Relaxed structures: Cmc21 Cs2Se3(110) on P-1 HfZrO4(110) [baddeleyite (110)]

2 cells of Cs2Se3(110) on 3 of HfZrO4(110), with [001] along [1-1-1]; the film is strained by +4.2% and −3.3% in the plane and −0.1% along its normal. The learned potential PET-MAD placed the film on the substrate, for up to three pairs of terminations. DFT then relaxed up to 6 Å on each side of the interface, with the rest of the substrate held and the rest of the film rigid, and the same atoms of each slab alone.

The interface (32 Cs, 30 Hf, 120 O, 48 Se and 30 Zr atoms), relaxed in r2SCAN+rVV10:
260
Lattice="-4.4739 7.2366 0 -11.41 -7.2366 0 0 0 57.6" pbc="T T F"
O -8.845 -3.066 6.904
O -8.024 4.171 6.904
O -2.73 4.171 6.904
O -11.625 -2.977 6.953
O -6.331 -2.977 6.953
O -14.426 -0.101 7.03
O -9.131 -0.101 7.03
O -3.837 -0.101 7.03
O -5.51 4.26 6.953
O -11.842 0.484 7.233
O -6.548 0.484 7.233
O -1.253 0.484 7.233
Zr -12.803 -4.66 7.266
Zr -7.509 -4.66 7.266
Zr -6.688 2.577 7.266
Hf -12.895 -1.35 7.413
Hf -7.6 -1.35 7.413
Hf -2.305 -1.35 7.413
O -11.128 -4.966 8.386
O -10.307 2.271 8.386
O -5.013 2.271 8.386
Hf -10.159 -3.165 8.53
Hf -9.338 4.072 8.53
Hf -4.044 4.072 8.53
Zr -15.456 0.232 8.666
Zr -10.162 0.231 8.666
Zr -4.867 0.231 8.666
O -8.506 -4.538 8.92
O -7.685 2.699 8.92
O -2.39 2.699 8.92
O -11.428 -1.46 8.987
O -6.133 -1.46 8.987
O -5.312 5.776 8.987
O -14.053 -1.551 9.101
O -8.758 -1.551 9.101
O -3.463 -1.551 9.101
O -14.272 0.665 10.457
O -8.977 0.665 10.457
O -3.683 0.665 10.457
O -11.631 0.752 10.527
O -6.337 0.752 10.527
O -1.042 0.752 10.527
O -10.158 -3.607 10.607
O -9.338 3.63 10.607
O -4.043 3.63 10.607
Zr -12.817 -1.013 10.769
Zr -7.522 -1.013 10.769
Zr -2.227 -1.013 10.769
Hf -8.45 -4.854 10.956
Hf -7.629 2.382 10.956
Hf -2.334 2.382 10.956
O -12.816 -3.05 11.202
O -7.521 -3.05 11.202
O -6.7 4.187 11.202
O -11.071 -1.292 11.925
O -5.777 -1.292 11.925
O -4.956 5.944 11.925
Hf -11.011 -6.716 12.236
Hf -10.19 0.521 12.236
Hf -4.896 0.52 12.236
Zr -11.079 -3.291 12.423
Zr -5.784 -3.292 12.423
Zr -4.963 3.945 12.423
O -13.732 -0.681 12.543
O -8.438 -0.681 12.543
O -3.143 -0.681 12.543
O -12.308 -5.076 12.639
O -11.487 2.16 12.639
O -6.193 2.16 12.639
O -9.66 -5.016 12.688
O -8.839 2.221 12.688
O -3.544 2.221 12.688
O -12.446 -2.77 14.141
O -9.799 -2.831 14.092
O -7.151 -2.77 14.141
O -4.505 -2.831 14.092
O -3.684 4.405 14.092
O -6.33 4.466 14.141
O -15.495 0.071 14.237
O -10.201 0.071 14.237
O -4.906 0.071 14.237
Zr -8.38 -4.555 14.357
Zr -7.559 2.681 14.357
Zr -2.265 2.681 14.357
Hf -13.742 -1.131 14.544
Hf -8.448 -1.131 14.544
Hf -3.153 -1.131 14.544
O -12.862 0.682 14.855
O -7.567 0.682 14.855
O -2.272 0.682 14.855
O -11.905 -4.809 15.549
O -11.084 2.428 15.549
O -5.79 2.428 15.549
Hf -11.024 -2.996 15.86
Hf -5.729 -2.996 15.86
Hf -4.909 4.24 15.86
Zr -11.092 0.429 16.047
Zr -5.797 0.428 16.047
Zr -0.503 0.428 16.047
O -9.271 -4.197 16.167
O -8.451 3.039 16.167
O -3.156 3.039 16.167
O -12.321 -1.357 16.263
O -7.026 -1.357 16.263
O -14.967 -1.296 16.312
O -9.673 -1.296 16.312
O -4.378 -1.296 16.312
O -6.206 5.88 16.263
O -10.633 -6.348 17.717
O -9.812 0.889 17.717
O -4.518 0.889 17.717
O -12.459 0.95 17.765
O -7.164 0.95 17.765
O -1.869 0.95 17.765
O -11.034 -3.446 17.861
O -5.74 -3.446 17.861
O -4.919 3.791 17.861
Zr -13.688 -0.835 17.981
Zr -8.393 -0.835 17.981
Zr -3.098 -0.835 17.981
Hf -9.282 -4.647 18.168
Hf -8.461 2.589 18.168
Hf -3.166 2.589 18.168
O -13.695 -2.835 18.479
O -8.401 -2.835 18.479
O -7.58 4.402 18.479
O -11.932 -1.08 19.184
O -6.634 -1.087 19.191
O -5.817 6.156 19.194
Hf -11.852 -6.514 19.471
Hf -11.02 0.722 19.456
Hf -5.726 0.721 19.493
Zr -11.953 -3.111 19.627
Zr -6.645 -3.115 19.631
Zr -5.832 4.123 19.638
O -14.589 -0.491 19.8
O -9.285 -0.5 19.808
O -3.979 -0.483 19.812
O -7.847 -4.895 19.885
O -10.493 -4.793 19.949
O -9.676 2.431 19.949
O -7.032 2.353 19.89
O -1.735 2.358 19.883
O -4.385 2.443 19.952
O -10.682 -2.567 21.258
O -5.376 -2.59 21.269
O -4.576 4.664 21.277
O -8.017 -2.687 21.382
O -13.326 -2.593 21.362
O -7.206 4.621 21.387
O -10.986 0.385 21.492
O -5.694 0.365 21.508
O -0.37 0.431 21.503
Zr -9.285 -4.365 21.684
Zr -8.438 2.879 21.719
Zr -3.182 2.906 21.735
Hf -9.296 -0.969 21.87
Hf -14.608 -0.928 21.858
Hf -4.01 -0.921 21.872
O -8.391 0.841 22.103
O -13.611 0.852 22.064
O -3.094 0.882 22.138
Hf -11.873 -2.753 22.917
Hf -6.524 -2.782 22.942
O -12.895 -4.54 23.012
O -6.733 2.637 23.026
Hf -5.747 4.474 22.96
O -7.608 -4.601 23.226
Zr -11.931 0.532 23.179
Zr -6.726 0.5 23.246
Zr -1.358 0.577 23.226
O -10.314 -3.98 23.323
O -7.863 -1.245 23.43
O -9.459 3.244 23.381
O -4.145 3.343 23.412
O -13.14 -1.163 23.477
O -2.545 -1.163 23.481
O -10.614 -1.08 23.506
O -5.323 -1.115 23.51
O -4.49 6.172 23.482
Se -12.007 -6.069 25.837
Cs -9.079 -3.792 25.816
Se -6.92 1.01 25.944
Cs -14.616 -1.659 26.055
Cs -3.783 -0.899 26.12
Se -2.43 2.278 26.852
Se -8.55 -0.376 27.078
Se -11.866 0.342 27.361
Cs -9.345 3.008 27.635
Se -5.882 4.295 27.874
Se -7.715 -2.043 28.572
Cs -11.463 -3.043 28.922
Se -2.337 1.38 28.997
Cs -5.781 0.858 29.123
Se -12.874 1.304 29.317
Se -7.149 5.178 29.66
Se -13.373 -0.422 30.885
Se -7.668 3.196 30.885
Cs -9.769 0.212 31.043
Cs -4.064 3.83 31.043
Cs -6.4 -2.671 31.994
Cs -0.696 0.947 31.994
Se -9.966 -3.304 32.139
Se -4.261 0.314 32.139
Se -11.96 -2.943 33.386
Se -6.255 0.675 33.386
Cs -13.074 1.055 34.141
Cs -7.369 4.673 34.141
Se -9.563 1.941 34.333
Se -3.858 5.56 34.333
Se -11.726 -4.437 35.228
Se -6.021 -0.818 35.228
Cs -9.411 -1.651 35.42
Cs -3.706 1.968 35.42
Se -10.808 2.801 36.175
Se -5.103 6.42 36.175
Se -11.367 0.85 37.422
Se -5.662 4.468 37.422
Cs -13.468 -2.134 37.58
Cs -7.763 1.485 37.58
Cs -10.099 -5.017 38.531
Cs -4.394 -1.399 38.531
Se -7.959 -2.032 38.675
Se -2.254 1.586 38.675
Se -9.954 -1.671 39.923
Se -4.249 1.948 39.923
Cs -11.068 2.327 40.677
Cs -5.362 5.945 40.677
Se -13.261 -0.405 40.87
Se -7.556 3.214 40.87
Se -9.72 -3.164 41.765
Se -4.014 0.454 41.765
Cs -13.11 -3.997 41.957
Cs -7.405 -0.378 41.957
Se -14.507 0.456 42.712
Se -8.802 4.074 42.712
Se -9.361 2.123 43.958
Se -3.656 5.741 43.958
Cs -11.461 -0.861 44.117
Cs -5.756 2.757 44.117
Cs -8.093 -3.744 45.067
Cs -2.388 -0.126 45.067
Se -11.658 -4.378 45.212
Se -5.953 -0.76 45.212
Se -7.96 -0.388 46.454
Se -2.255 3.231 46.454
Cs -14.861 -0.06 47.304
Se -11.321 0.756 47.318
Cs -9.156 3.559 47.304
Se -5.616 4.374 47.318
Se -7.71 -1.839 48.329
Se -2.005 1.779 48.329
Cs -11.062 -2.792 48.522
Cs -5.357 0.827 48.522
Se -12.465 1.637 49.205
Se -6.76 5.256 49.205
Cs -9.393 0.642 50.54
Cs -3.688 4.261 50.54
Se -12.841 -0.203 50.641
Se -7.136 3.415 50.641

The strained slab of Cmc21 Cs2Se3(110) alone (32 Cs and 48 Se atoms), relaxed in r2SCAN+rVV10:
80
Lattice="-4.4739 7.2366 0 -11.41 -7.2366 0 0 0 38.4" pbc="T T F"
Se -12.173 -4.753 6.662
Se -6.472 -1.126 6.663
Cs -8.703 -3.925 6.782
Cs -2.996 -0.312 6.776
Se -8.317 -0.718 8.079
Se -2.61 2.894 8.075
Cs -15.105 -0.274 8.729
Cs -9.406 3.355 8.729
Se -11.68 0.694 8.963
Se -5.978 4.311 8.961
Cs -11.453 -2.862 9.958
Se -7.981 -2.123 9.96
Cs -5.747 0.759 9.957
Se -2.273 1.49 9.959
Se -12.927 1.546 10.807
Se -7.222 5.164 10.807
Se -13.475 -0.422 12.042
Se -7.77 3.196 12.042
Cs -9.871 0.212 12.2
Cs -4.166 3.831 12.2
Cs -6.502 -2.671 13.151
Cs -0.797 0.948 13.151
Se -10.067 -3.304 13.296
Se -4.362 0.314 13.296
Se -12.062 -2.943 14.543
Se -6.357 0.675 14.543
Cs -13.176 1.055 15.298
Cs -7.471 4.673 15.298
Se -9.665 1.942 15.49
Se -3.96 5.56 15.49
Se -11.828 -4.436 16.385
Se -6.122 -0.818 16.385
Cs -9.513 -1.651 16.577
Cs -3.808 1.968 16.577
Se -10.91 2.802 17.332
Se -5.205 6.42 17.332
Se -11.469 0.85 18.579
Se -5.764 4.469 18.579
Cs -13.569 -2.134 18.737
Cs -7.864 1.485 18.737
Cs -10.201 -5.017 19.688
Cs -4.496 -1.398 19.688
Se -8.061 -2.032 19.832
Se -2.356 1.587 19.832
Se -10.056 -1.671 21.08
Se -4.351 1.948 21.08
Cs -11.169 2.327 21.834
Cs -5.464 5.945 21.834
Se -13.363 -0.404 22.027
Se -7.658 3.214 22.027
Se -9.821 -3.164 22.922
Se -4.116 0.454 22.922
Cs -13.212 -3.996 23.114
Cs -7.507 -0.378 23.114
Se -14.608 0.456 23.869
Se -8.904 4.074 23.869
Se -9.463 2.123 25.115
Se -3.758 5.741 25.115
Cs -11.563 -0.861 25.274
Cs -5.858 2.757 25.274
Cs -8.195 -3.744 26.224
Cs -2.49 -0.126 26.224
Se -11.76 -4.378 26.369
Se -6.055 -0.759 26.369
Se -8.062 -0.387 27.611
Se -2.357 3.231 27.611
Cs -14.963 -0.059 28.461
Se -11.423 0.756 28.475
Cs -9.258 3.559 28.461
Se -5.718 4.374 28.475
Se -7.811 -1.839 29.486
Se -2.106 1.779 29.486
Cs -11.164 -2.791 29.679
Cs -5.458 0.827 29.679
Se -12.567 1.638 30.362
Se -6.862 5.256 30.362
Cs -9.495 0.642 31.697
Cs -3.79 4.261 31.697
Se -12.943 -0.203 31.798
Se -7.238 3.415 31.798
